Relaxed structures: I4/mcm Cr5B3(112) on Fdd2 Sr3As4(010)

2 cells of Cr5B3(112) on 2 of Sr3As4(010), with [11-1] along [001]; the film is strained by −2.7% and −3.9% in the plane and +1.6% along its normal. The learned potential PET-MAD placed the film on the substrate, for up to three pairs of terminations. DFT then relaxed up to 6 Å on each side of the interface, with the rest of the substrate held and the rest of the film rigid, and the same atoms of each slab alone.

The interface (40 As, 48 B, 80 Cr and 30 Sr atoms), relaxed in r2SCAN+rVV10:
198
Lattice="5.9836 0 0 0 14.8715 0 0 0 48" pbc="T T F"
As 4.449 4.974 7.216
As 1.458 12.41 7.216
Sr 1.485 3.936 7.313
Sr 4.477 11.372 7.313
As 2.946 1.295 8.434
As 5.938 8.73 8.434
As 5.949 6.245 8.705
As 2.958 13.681 8.705
Sr 2.995 7.372 8.781
Sr 0.003 14.808 8.781
As 1.413 2.442 10.048
As 4.405 9.878 10.048
Sr 4.375 3.7 10.125
Sr 1.383 11.135 10.125
Sr 2.82 0.04 11.633
Sr 5.812 7.476 11.633
As 2.868 6.129 11.701
As 5.86 13.565 11.701
As 4.502 2.44 13.069
Sr 1.504 3.718 13.111
As 1.51 9.876 13.069
Sr 4.495 11.154 13.111
As 4.502 4.996 13.154
As 1.51 12.432 13.154
As 2.882 1.277 14.538
As 5.874 8.713 14.538
Sr 2.841 7.404 14.594
Sr 5.833 14.84 14.594
Sr 4.337 3.686 16.101
Sr 1.345 11.122 16.101
As 1.387 4.995 16.158
As 4.378 12.431 16.158
As 0.014 1.278 17.542
As 3.006 8.714 17.542
Sr 3 0 17.584
As 3.006 6.158 17.626
Sr 0.008 7.436 17.584
As 0.014 13.593 17.626
As 4.378 2.441 19.011
As 1.387 9.877 19.011
Sr 1.345 3.75 19.067
Sr 4.337 11.186 19.067
Sr 5.833 0.032 20.574
As 5.874 6.159 20.631
Sr 2.841 7.468 20.574
As 2.882 13.595 20.631
As 1.51 2.44 22.015
As 4.502 9.876 22.015
Sr 4.495 3.718 22.057
As 1.51 4.996 22.099
Sr 1.504 11.154 22.057
As 4.502 12.432 22.099
Sr 3.007 14.869 23.393
As 0.106 1.2 23.598
Sr 5.826 7.338 23.583
As 2.968 8.717 23.583
As 1.254 12.492 24.823
As 4.161 4.87 24.926
Sr 1.106 3.845 24.967
Sr 4.097 11.339 25.007
Sr 3.228 7.29 26.503
Sr 1.383 0.002 26.617
As 0.23 7.966 27.3
Sr 0.893 11.143 27.448
As 4.487 0.336 27.569
Sr 3.914 3.782 27.802
As 0.911 5.213 27.877
As 0.925 2.732 27.964
As 3.71 12.875 28.34
As 3.672 9.789 28.386
B 1.426 7.738 29.063
B 1.35 0.225 29.363
Cr 5.626 1.401 29.533
Cr 5.643 6.532 29.461
Cr 5.702 8.929 29.529
Cr 5.69 13.873 29.524
Cr 3.406 0.245 29.725
Cr 3.46 7.726 29.757
Cr 1.908 2.088 30.04
Cr 1.939 5.876 29.971
Cr 1.869 13.223 29.978
Cr 1.856 9.591 30.08
Cr 0.486 3.967 30.372
Cr 0.449 11.411 30.575
B 2.575 3.982 30.686
Cr 4.18 2.657 30.781
Cr 4.186 5.289 30.763
Cr 4.16 10.146 30.793
B 2.521 11.421 30.827
Cr 4.16 12.691 30.799
Cr 1.186 7.679 31.408
Cr 1.173 0.238 31.477
B 3.027 1.132 31.618
B 0.085 2.127 31.596
B 0.089 5.814 31.551
B 3.038 6.803 31.6
B 3.04 8.578 31.606
B 0.062 9.544 31.629
B 0.057 13.272 31.641
B 3.018 14.226 31.608
Cr 4.895 0.246 31.809
Cr 4.934 7.692 31.799
B 3.595 3.98 32.291
B 3.572 11.411 32.346
Cr 1.946 5.23 32.442
Cr 1.952 2.708 32.459
Cr 1.944 10.131 32.5
Cr 1.938 12.688 32.495
Cr 5.657 3.978 32.739
Cr 5.64 11.409 32.775
Cr 4.166 2.121 33.149
Cr 4.167 5.83 33.15
Cr 4.162 9.543 33.171
Cr 4.163 13.274 33.172
Cr 2.704 7.686 33.541
Cr 2.7 0.257 33.556
Cr 0.417 1.536 33.78
Cr 0.42 6.414 33.768
Cr 0.417 8.957 33.793
Cr 0.407 13.861 33.793
B 4.757 0.265 33.975
B 4.761 7.684 33.97
Cr 3.432 3.975 34.493
Cr 3.431 11.41 34.511
B 2.312 2.11 34.691
B 5.303 3.091 34.691
B 5.303 4.855 34.691
B 2.311 5.836 34.691
B 2.312 9.546 34.691
B 5.303 10.527 34.691
B 5.303 12.291 34.691
B 2.311 13.272 34.691
Cr 1.194 3.973 34.862
Cr 1.194 11.409 34.862
B 5.845 0.255 35.407
B 5.845 7.691 35.407
Cr 4.204 1.527 35.591
Cr 4.205 6.419 35.59
Cr 4.204 8.963 35.591
Cr 4.205 13.855 35.59
Cr 1.911 0.255 35.828
Cr 1.911 7.691 35.828
Cr 0.446 2.109 36.203
Cr 0.447 5.839 36.204
Cr 0.446 9.544 36.203
Cr 0.447 13.275 36.204
Cr 4.946 3.974 36.602
Cr 4.946 11.41 36.602
Cr 2.672 2.682 36.875
Cr 2.673 5.264 36.875
Cr 2.672 10.118 36.875
Cr 2.673 12.699 36.875
B 1.038 3.974 36.996
B 1.038 11.409 36.996
Cr 5.653 0.256 37.581
Cr 5.653 7.692 37.581
B 1.564 1.139 37.769
B 4.531 2.111 37.765
B 4.532 5.837 37.765
B 1.564 6.806 37.769
B 1.564 8.575 37.769
B 4.531 9.546 37.765
B 4.532 13.272 37.765
B 1.564 14.242 37.769
Cr 3.436 0.255 37.913
Cr 3.436 7.691 37.913
B 2.106 3.973 38.434
B 2.106 11.409 38.434
Cr 0.42 2.719 38.548
Cr 0.42 5.226 38.549
Cr 0.42 10.155 38.548
Cr 0.42 12.662 38.549
Cr 4.154 3.974 38.84
Cr 4.154 11.409 38.84
Cr 2.651 2.089 39.421
Cr 2.651 5.859 39.419
Cr 2.651 9.525 39.421
Cr 2.651 13.295 39.419
Cr 1.105 0.257 39.67
Cr 1.105 7.693 39.67
Cr 4.876 1.548 39.945
Cr 4.876 6.4 39.947
Cr 4.876 8.984 39.945
Cr 4.876 13.835 39.947
B 3.27 0.256 40.094
B 3.27 7.692 40.094
Cr 1.917 3.974 40.503
Cr 1.917 11.41 40.503
B 0.807 2.179 40.563
B 0.807 5.773 40.561
B 0.807 9.615 40.563
B 0.807 13.209 40.561
B 3.805 3.141 40.847
Cr 5.668 3.975 40.765
B 3.804 4.811 40.849
B 3.805 10.577 40.847
Cr 5.668 11.411 40.765
B 3.804 12.247 40.849

The strained slab of I4/mcm Cr5B3(112) alone (48 B and 80 Cr atoms), relaxed in r2SCAN+rVV10:
128
Lattice="5.9836 0 0 0 14.8715 0 0 0 25.6" pbc="T T F"
B 1.388 0.244 6.919
B 1.388 7.68 6.919
Cr 5.624 1.405 7.339
Cr 5.624 6.52 7.339
Cr 5.624 8.841 7.339
Cr 5.624 13.955 7.339
Cr 3.488 0.244 7.478
Cr 3.488 7.68 7.478
Cr 1.856 2.094 7.799
Cr 1.856 5.831 7.799
Cr 1.856 9.529 7.799
Cr 1.856 13.267 7.799
Cr 0.414 3.962 8.277
Cr 0.414 11.398 8.277
B 2.529 3.962 8.43
B 2.529 11.398 8.43
Cr 4.165 2.682 8.521
Cr 4.165 5.242 8.521
Cr 4.165 10.118 8.521
Cr 4.165 12.678 8.521
Cr 1.173 0.244 9.167
Cr 1.173 7.68 9.167
B 3.021 1.136 9.333
B 3.021 6.789 9.332
B 3.021 8.572 9.333
B 3.021 14.224 9.332
B 0.047 2.102 9.377
B 0.047 5.822 9.377
B 0.047 9.538 9.377
B 0.047 13.258 9.377
Cr 4.896 0.244 9.563
Cr 4.896 7.68 9.563
B 3.569 3.962 10.059
B 3.569 11.398 10.059
Cr 1.929 2.705 10.227
Cr 1.929 5.22 10.227
Cr 1.929 10.14 10.227
Cr 1.929 12.655 10.227
Cr 5.631 3.962 10.522
Cr 5.631 11.398 10.522
Cr 4.14 2.101 10.905
Cr 4.14 5.823 10.905
Cr 4.14 9.537 10.905
Cr 4.14 13.259 10.905
Cr 2.68 0.244 11.288
Cr 2.68 7.68 11.288
Cr 0.401 1.513 11.53
Cr 0.401 6.411 11.53
Cr 0.401 8.949 11.53
Cr 0.401 13.847 11.53
B 4.739 0.244 11.722
B 4.739 7.68 11.722
Cr 3.413 3.962 12.257
Cr 3.413 11.398 12.257
B 2.292 2.099 12.44
B 5.283 3.08 12.44
B 5.283 4.844 12.44
B 2.292 5.825 12.441
B 2.292 9.535 12.44
B 5.283 10.516 12.44
B 5.283 12.28 12.44
B 2.292 13.261 12.441
Cr 1.174 3.962 12.612
Cr 1.174 11.398 12.612
B 5.826 0.244 13.157
B 5.826 7.68 13.157
Cr 4.185 1.516 13.34
Cr 4.185 6.408 13.34
Cr 4.185 8.952 13.34
Cr 4.185 13.844 13.34
Cr 1.891 0.244 13.577
Cr 1.891 7.68 13.577
Cr 0.427 2.098 13.953
Cr 0.427 5.828 13.953
Cr 0.427 9.533 13.953
Cr 0.427 13.264 13.953
Cr 4.926 3.964 14.351
Cr 4.926 11.399 14.351
Cr 2.653 2.671 14.625
Cr 2.653 5.253 14.624
Cr 2.653 10.107 14.625
Cr 2.653 12.688 14.624
B 1.018 3.963 14.746
B 1.018 11.399 14.746
Cr 5.634 0.245 15.33
Cr 5.634 7.681 15.33
B 1.545 1.128 15.518
B 4.511 2.1 15.515
B 4.512 5.826 15.514
B 1.544 6.795 15.518
B 1.545 8.564 15.518
B 4.511 9.535 15.515
B 4.512 13.261 15.514
B 1.544 14.231 15.518
Cr 3.416 0.244 15.662
Cr 3.416 7.68 15.662
B 2.087 3.962 16.183
B 2.087 11.398 16.183
Cr 0.4 2.708 16.297
Cr 0.401 5.216 16.298
Cr 0.4 10.144 16.297
Cr 0.401 12.651 16.298
Cr 4.135 3.963 16.589
Cr 4.135 11.398 16.589
Cr 2.632 2.078 17.17
Cr 2.632 5.848 17.168
Cr 2.632 9.514 17.17
Cr 2.632 13.284 17.168
Cr 1.086 0.246 17.419
Cr 1.086 7.682 17.419
Cr 4.856 1.537 17.694
Cr 4.856 6.389 17.696
Cr 4.856 8.973 17.694
Cr 4.856 13.825 17.696
B 3.25 0.245 17.844
B 3.25 7.681 17.844
B 0.787 2.168 18.313
Cr 1.897 3.964 18.252
B 0.788 5.762 18.311
B 0.787 9.604 18.313
Cr 1.897 11.399 18.252
B 0.788 13.198 18.311
Cr 5.648 3.964 18.515
Cr 5.648 11.4 18.515
B 3.785 3.131 18.596
B 3.785 4.8 18.599
B 3.785 10.566 18.596
B 3.785 12.236 18.599

The interface (40 As, 48 B, 80 Cr and 30 Sr atoms), relaxed in r2SCAN+rVV10:
198
Lattice="5.9836 0 0 0 14.8715 0 0 0 48" pbc="T T F"
As 4.449 4.974 7.242
As 1.458 12.41 7.242
Sr 1.485 3.936 7.339
Sr 4.477 11.372 7.339
As 2.946 1.295 8.46
As 5.938 8.73 8.46
As 5.949 6.245 8.73
As 2.958 13.681 8.73
Sr 2.995 7.372 8.807
Sr 0.003 14.808 8.807
As 1.413 2.442 10.074
As 4.405 9.878 10.074
Sr 4.375 3.7 10.15
Sr 1.383 11.135 10.15
Sr 2.82 0.04 11.658
As 2.868 6.129 11.727
Sr 5.812 7.476 11.658
As 5.86 13.565 11.727
As 4.502 2.44 13.095
Sr 1.504 3.718 13.137
As 1.51 9.876 13.095
Sr 4.495 11.154 13.137
As 4.502 4.996 13.179
As 1.51 12.432 13.179
As 2.882 1.277 14.563
Sr 2.841 7.404 14.62
As 5.874 8.713 14.563
Sr 5.833 14.84 14.62
Sr 4.337 3.686 16.127
Sr 1.345 11.122 16.127
As 1.387 4.995 16.184
As 4.378 12.431 16.184
Sr 3 0 17.61
As 0.014 1.278 17.568
Sr 0.008 7.436 17.61
As 3.006 8.714 17.568
As 3.006 6.158 17.652
As 0.014 13.593 17.652
As 4.378 2.441 19.036
As 1.387 9.877 19.036
Sr 1.345 3.75 19.093
Sr 4.337 11.186 19.093
Sr 5.833 0.032 20.6
Sr 2.841 7.468 20.6
As 5.874 6.159 20.656
As 2.882 13.595 20.656
As 1.51 2.44 22.04
As 4.502 9.876 22.04
Sr 4.495 3.718 22.083
As 1.51 4.996 22.125
Sr 1.504 11.154 22.083
As 4.502 12.432 22.125
As 5.905 1.268 23.532
Sr 2.847 0.044 23.571
Sr 5.897 7.327 23.558
As 2.983 8.705 23.606
As 4.338 4.936 24.874
Sr 1.367 3.772 25.019
Sr 4.123 11.262 24.994
As 1.276 12.577 25.131
As 2.984 0.98 26.587
Sr 5.922 0.07 26.682
Sr 3.737 7.213 26.764
As 2.699 13.486 27.069
Sr 4.463 3.476 27.514
As 0.905 5.571 27.694
As 0.826 8.097 27.718
As 4.049 10.167 27.83
Sr 0.838 11.12 27.797
As 1.082 2.677 28.581
Cr 2.902 1.204 29.106
Cr 3.37 12.279 29.108
Cr 2.702 4.986 29.313
Cr 2.742 8.914 29.294
Cr 1.825 14.21 29.634
Cr 1.643 6.869 29.707
B 3.743 6.914 29.75
Cr 5.358 8.285 29.742
Cr 5.38 5.598 29.826
B 3.869 14.296 29.827
Cr 5.481 0.745 29.875
Cr 5.393 12.971 29.953
B 4.249 2.258 30.48
B 4.264 4.003 30.477
B 1.331 12.351 30.614
Cr 2.38 3.109 30.706
B 4.3 9.718 30.661
B 4.319 11.421 30.724
B 1.31 1.216 30.805
Cr 2.436 10.548 30.808
Cr 0.142 3.115 30.901
B 1.201 5.003 30.889
B 1.205 8.736 30.878
Cr 0.174 10.588 31.072
B 4.795 6.891 31.305
B 4.844 14.292 31.396
Cr 3.204 0.672 31.585
Cr 3.169 5.595 31.558
Cr 3.165 8.129 31.596
Cr 3.186 13.019 31.584
Cr 0.846 6.87 31.886
Cr 0.94 14.245 31.861
Cr 5.389 1.285 32.214
Cr 5.346 4.989 32.216
Cr 5.371 8.707 32.266
Cr 5.391 12.439 32.299
Cr 3.937 3.13 32.584
Cr 3.932 10.561 32.69
Cr 1.644 1.853 32.917
Cr 1.636 4.411 32.929
Cr 1.656 11.857 32.93
Cr 1.642 9.283 32.961
B 5.974 3.136 33.079
B 0.004 10.57 33.128
Cr 4.638 6.841 33.612
Cr 4.655 14.299 33.616
B 0.538 0.303 33.785
B 3.538 1.299 33.772
B 3.529 4.967 33.769
B 0.519 5.959 33.795
B 0.521 7.731 33.818
B 3.53 8.711 33.801
B 3.534 12.428 33.798
B 0.546 13.413 33.812
Cr 2.406 6.844 33.956
Cr 2.424 14.293 33.969
B 1.079 3.134 34.527
B 1.079 10.569 34.527
Cr 5.422 1.862 34.711
Cr 5.422 4.405 34.711
Cr 5.422 9.298 34.711
Cr 5.422 11.841 34.711
Cr 3.128 3.134 34.948
Cr 3.128 10.569 34.948
Cr 1.664 1.273 35.344
Cr 1.663 4.994 35.343
Cr 1.664 8.709 35.344
Cr 1.663 12.429 35.343
Cr 0.199 6.852 35.74
Cr 0.199 14.287 35.74
Cr 3.889 0.688 35.977
Cr 3.888 5.579 35.978
Cr 3.889 8.123 35.977
Cr 3.888 13.015 35.978
B 2.248 6.852 36.146
B 2.248 14.287 36.146
Cr 0.904 3.135 36.71
Cr 0.904 10.57 36.71
B 5.767 1.273 36.904
B 2.79 2.249 36.868
B 2.791 4.018 36.868
B 5.766 4.995 36.904
B 5.767 8.709 36.904
B 2.79 9.684 36.868
B 2.791 11.453 36.868
B 5.766 12.43 36.904
Cr 4.662 3.134 37.057
Cr 4.662 10.57 37.057
B 3.316 6.852 37.572
B 3.316 14.288 37.572
Cr 1.676 0.691 37.734
Cr 1.676 5.577 37.734
Cr 1.676 8.126 37.734
Cr 1.676 13.013 37.734
Cr 5.355 6.852 38
Cr 5.355 14.288 38
Cr 3.904 1.266 38.42
Cr 3.904 5.002 38.422
Cr 3.904 8.701 38.42
Cr 3.904 12.438 38.422
Cr 2.388 3.134 38.789
Cr 2.388 10.57 38.789
Cr 0.132 1.813 39.16
B 4.49 3.133 39.217
Cr 0.132 4.455 39.157
Cr 0.132 9.249 39.16
B 4.49 10.569 39.217
Cr 0.132 11.89 39.157
Cr 3.145 6.852 39.698
Cr 3.145 14.288 39.698
B 2.066 1.243 39.845
B 2.066 5.024 39.846
Cr 0.911 6.852 39.834
B 2.066 8.679 39.845
B 2.066 12.46 39.846
Cr 0.911 14.288 39.834
B 5.001 0.265 40.026
B 5.003 6.002 40.024
B 5.001 7.701 40.026
B 5.003 13.438 40.024
Cr 3.813 1.878 40.72
B 5.467 3.136 40.666
Cr 3.814 4.39 40.716
Cr 3.813 9.314 40.72
B 5.467 10.572 40.666
Cr 3.814 11.826 40.716
Cr 1.629 3.133 40.797
Cr 1.629 10.569 40.797

The strained slab of I4/mcm Cr5B3(112) alone (48 B and 80 Cr atoms), relaxed in r2SCAN+rVV10:
128
Lattice="5.9836 0 0 0 14.8715 0 0 0 25.6" pbc="T T F"
Cr 2.877 1.355 7.03
Cr 2.877 4.949 7.03
Cr 2.877 8.79 7.03
Cr 2.877 12.385 7.03
B 3.791 6.87 7.444
B 3.791 14.306 7.444
Cr 1.674 6.87 7.54
Cr 1.674 14.306 7.54
Cr 5.414 0.727 7.66
Cr 5.414 5.577 7.659
Cr 5.414 8.163 7.66
Cr 5.414 13.013 7.659
B 4.288 2.302 8.233
B 4.288 4.002 8.233
B 4.288 9.738 8.233
B 4.288 11.438 8.233
Cr 2.399 3.152 8.427
Cr 2.399 10.588 8.427
B 1.249 1.343 8.484
B 1.249 4.961 8.484
B 1.249 8.778 8.484
B 1.249 12.397 8.484
Cr 0.126 3.152 8.675
Cr 0.126 10.588 8.675
B 4.785 6.87 9.121
B 4.785 14.306 9.121
Cr 3.157 0.713 9.287
Cr 3.157 5.59 9.287
Cr 3.157 8.149 9.287
Cr 3.157 13.026 9.287
Cr 0.893 6.87 9.617
Cr 0.893 14.306 9.617
Cr 5.363 1.294 9.955
Cr 5.362 5.01 9.955
Cr 5.362 8.729 9.955
Cr 5.362 12.446 9.955
Cr 3.915 3.152 10.329
Cr 3.915 10.588 10.329
Cr 1.628 1.869 10.65
Cr 1.628 4.435 10.65
Cr 1.628 9.305 10.65
Cr 1.628 11.87 10.65
B 5.963 3.152 10.804
B 5.963 10.588 10.804
Cr 4.63 6.87 11.332
Cr 4.63 14.306 11.332
B 0.513 0.321 11.523
B 3.518 1.31 11.496
B 3.518 4.994 11.496
B 0.513 5.983 11.523
B 0.513 7.756 11.523
B 3.518 8.746 11.496
B 3.518 12.43 11.496
B 0.513 13.419 11.523
Cr 2.396 6.87 11.687
Cr 2.396 14.306 11.687
B 1.062 3.152 12.241
B 1.062 10.588 12.241
Cr 5.405 1.88 12.424
Cr 5.405 4.424 12.424
Cr 5.405 9.316 12.424
Cr 5.405 11.859 12.424
Cr 3.111 3.152 12.661
Cr 3.111 10.588 12.661
Cr 1.647 1.292 13.057
Cr 1.646 5.012 13.056
Cr 1.647 8.727 13.057
Cr 1.646 12.447 13.056
Cr 0.182 6.87 13.454
Cr 0.182 14.305 13.454
Cr 3.872 0.706 13.69
Cr 3.871 5.597 13.691
Cr 3.872 8.142 13.69
Cr 3.871 13.033 13.691
B 2.231 6.87 13.859
B 2.231 14.306 13.859
Cr 0.887 3.153 14.423
Cr 0.887 10.589 14.423
B 5.75 1.291 14.617
B 2.773 2.267 14.581
B 2.774 4.036 14.582
B 5.749 5.013 14.618
B 5.75 8.727 14.617
B 2.773 9.703 14.581
B 2.774 11.472 14.582
B 5.749 12.449 14.618
Cr 4.645 3.152 14.77
Cr 4.645 10.588 14.77
B 3.298 6.87 15.286
B 3.298 14.306 15.286
Cr 1.659 0.709 15.447
Cr 1.659 5.595 15.448
Cr 1.659 8.145 15.447
Cr 1.659 13.031 15.448
Cr 5.338 6.87 15.713
Cr 5.338 14.306 15.713
Cr 3.887 1.284 16.134
Cr 3.887 5.021 16.135
Cr 3.887 8.72 16.134
Cr 3.887 12.456 16.135
Cr 2.37 3.152 16.502
Cr 2.37 10.588 16.502
Cr 0.115 1.831 16.873
B 4.473 3.151 16.931
Cr 0.115 4.473 16.871
Cr 0.115 9.267 16.873
B 4.473 10.587 16.931
Cr 0.115 11.909 16.871
Cr 3.127 6.871 17.411
Cr 3.127 14.306 17.411
Cr 0.894 6.87 17.547
Cr 0.894 14.306 17.547
B 2.049 1.261 17.558
B 2.049 5.042 17.559
B 2.049 8.697 17.558
B 2.049 12.478 17.559
B 4.984 0.283 17.739
B 4.986 6.02 17.738
B 4.984 7.719 17.739
B 4.986 13.456 17.738
Cr 3.796 1.897 18.433
B 5.45 3.154 18.379
Cr 3.797 4.408 18.429
Cr 3.796 9.332 18.433
B 5.45 10.59 18.379
Cr 3.797 11.844 18.429
Cr 1.612 3.151 18.51
Cr 1.612 10.587 18.51

The interface (40 As, 48 B, 80 Cr and 30 Sr atoms), relaxed in r2SCAN+rVV10:
198
Lattice="5.9836 0 0 0 14.8715 0 0 0 48" pbc="T T F"
As 4.449 4.974 7.033
As 1.458 12.41 7.033
Sr 1.485 3.936 7.13
Sr 4.477 11.372 7.13
As 2.946 1.295 8.251
As 5.938 8.73 8.251
As 5.949 6.245 8.521
As 2.958 13.681 8.521
Sr 2.995 7.372 8.598
Sr 0.003 14.808 8.598
As 1.413 2.442 9.865
Sr 4.375 3.7 9.941
As 4.405 9.878 9.865
Sr 1.383 11.135 9.941
Sr 2.82 0.04 11.449
Sr 5.812 7.476 11.449
As 2.868 6.129 11.518
As 5.86 13.565 11.518
As 4.502 2.44 12.886
Sr 1.504 3.718 12.928
As 1.51 9.876 12.886
Sr 4.495 11.154 12.928
As 4.502 4.996 12.97
As 1.51 12.432 12.97
As 2.882 1.277 14.355
Sr 2.841 7.404 14.411
As 5.874 8.713 14.355
Sr 5.833 14.84 14.411
Sr 4.337 3.686 15.918
Sr 1.345 11.122 15.918
As 1.387 4.995 15.975
As 4.378 12.431 15.975
Sr 3 0 17.401
As 0.014 1.278 17.359
As 3.006 6.158 17.443
Sr 0.008 7.436 17.401
As 3.006 8.714 17.359
As 0.014 13.593 17.443
As 4.378 2.441 18.827
As 1.387 9.877 18.827
Sr 1.345 3.75 18.884
Sr 4.337 11.186 18.884
Sr 5.833 0.032 20.391
As 5.874 6.159 20.447
Sr 2.841 7.468 20.391
As 2.882 13.595 20.447
As 1.51 2.44 21.831
As 4.502 9.876 21.831
Sr 4.495 3.718 21.874
As 1.51 4.996 21.916
Sr 1.504 11.154 21.874
As 4.502 12.432 21.916
Sr 5.831 7.431 23.326
As 2.899 8.749 23.319
Sr 2.773 14.698 23.301
As 5.891 1.331 23.383
Sr 4.502 11.163 24.829
Sr 1.156 3.768 24.875
As 1.485 12.375 24.939
As 4.338 5.185 25.024
As 3.804 1.323 25.709
As 0.208 8.622 26.113
Sr 3.087 7.602 26.436
Sr 0.695 0.12 26.463
As 5.926 6.249 26.836
Sr 3.647 3.612 27.582
Sr 1.636 11.051 27.618
As 3.712 14.843 27.638
As 0.573 2.991 28.171
As 4.639 10.373 28.45
B 0.99 5.914 29.312
Cr 5.068 6.695 29.296
B 0.891 0.11 29.41
B 0.964 7.602 29.356
B 0.885 13.299 29.373
Cr 5.031 14.127 29.442
B 3.877 1.14 29.632
B 3.902 8.542 29.555
B 3.873 12.312 29.675
Cr 2.746 14.149 29.721
B 3.95 4.969 29.763
Cr 2.821 6.733 29.784
B 1.596 3.004 29.969
Cr 5.872 1.737 30.211
Cr 5.894 4.3 30.214
Cr 5.842 9.14 30.289
B 1.447 10.438 30.281
Cr 5.815 11.72 30.288
Cr 3.627 3.017 30.642
Cr 3.526 10.442 30.648
Cr 2.078 8.6 30.842
Cr 2.061 1.157 30.874
Cr 2.075 4.851 30.863
Cr 2.055 12.285 30.854
Cr 0.575 6.723 31.352
Cr 0.58 14.149 31.386
Cr 4.294 0.541 31.622
Cr 4.313 8.01 31.645
Cr 4.324 5.481 31.7
Cr 4.287 12.888 31.672
B 2.639 6.729 31.818
B 2.626 14.157 31.817
Cr 1.315 3.004 32.295
Cr 1.292 10.444 32.391
B 0.202 1.146 32.451
B 3.19 2.122 32.49
B 3.187 3.899 32.5
B 0.223 4.869 32.451
B 0.2 8.578 32.499
B 3.167 9.552 32.513
B 3.164 11.33 32.515
B 0.186 12.303 32.498
Cr 5.086 3.01 32.648
Cr 5.045 10.444 32.687
B 3.714 6.739 33.249
B 3.707 14.168 33.24
Cr 2.068 0.582 33.363
Cr 2.076 5.444 33.369
Cr 2.07 8.011 33.369
Cr 2.063 12.873 33.371
Cr 5.782 6.727 33.648
Cr 5.767 14.167 33.647
Cr 4.314 1.155 34.045
Cr 4.319 8.588 34.048
Cr 4.311 4.866 34.058
Cr 4.313 12.303 34.055
Cr 2.847 3.009 34.446
Cr 2.847 10.445 34.446
Cr 0.552 1.737 34.684
Cr 0.554 4.281 34.683
Cr 0.552 9.173 34.684
Cr 0.554 11.717 34.683
B 4.897 3.01 34.867
B 4.897 10.445 34.867
Cr 3.564 6.727 35.41
Cr 3.564 14.163 35.41
B 5.438 0.174 35.583
B 2.446 1.154 35.584
B 2.447 4.864 35.583
B 5.438 5.845 35.583
B 5.438 7.61 35.583
B 2.446 8.59 35.584
B 2.447 12.3 35.583
B 5.438 13.281 35.583
Cr 1.329 6.727 35.755
Cr 1.329 14.163 35.755
B 5.974 3.01 36.284
B 5.974 10.446 36.284
Cr 4.331 1.738 36.474
Cr 4.331 4.281 36.474
Cr 4.331 9.174 36.474
Cr 4.331 11.717 36.474
Cr 2.042 3.01 36.716
Cr 2.042 10.445 36.716
Cr 0.583 1.149 37.097
Cr 0.583 4.872 37.097
Cr 0.583 8.585 37.097
Cr 0.583 12.307 37.097
Cr 5.071 6.728 37.504
Cr 5.071 14.164 37.504
Cr 2.801 0.552 37.76
Cr 2.8 5.468 37.76
Cr 2.801 7.988 37.76
Cr 2.8 12.903 37.76
B 1.159 6.728 37.934
B 1.159 14.164 37.934
Cr 5.8 3.011 38.415
Cr 5.8 10.447 38.415
B 4.683 1.156 38.608
B 1.693 2.121 38.641
B 1.695 3.898 38.641
B 4.682 4.863 38.612
B 4.683 8.592 38.608
B 1.693 9.557 38.641
B 1.695 11.334 38.641
B 4.682 12.298 38.612
Cr 3.554 3.009 38.82
Cr 3.554 10.444 38.82
Cr 0.558 0.592 39.481
Cr 0.558 5.428 39.478
B 2.199 6.728 39.476
Cr 0.558 8.027 39.481
Cr 0.558 12.864 39.478
B 2.199 14.164 39.476
Cr 4.315 6.727 39.723
Cr 4.315 14.162 39.723
Cr 2.898 1.16 40.172
Cr 2.902 4.863 40.172
Cr 2.898 8.595 40.172
Cr 2.902 12.298 40.172
Cr 1.252 3.012 40.488
Cr 1.252 10.448 40.488
Cr 5.082 1.843 40.667
Cr 5.083 4.175 40.666
Cr 5.082 9.279 40.667
Cr 5.083 11.611 40.666
B 3.339 3.01 41.019
B 3.339 10.445 41.019
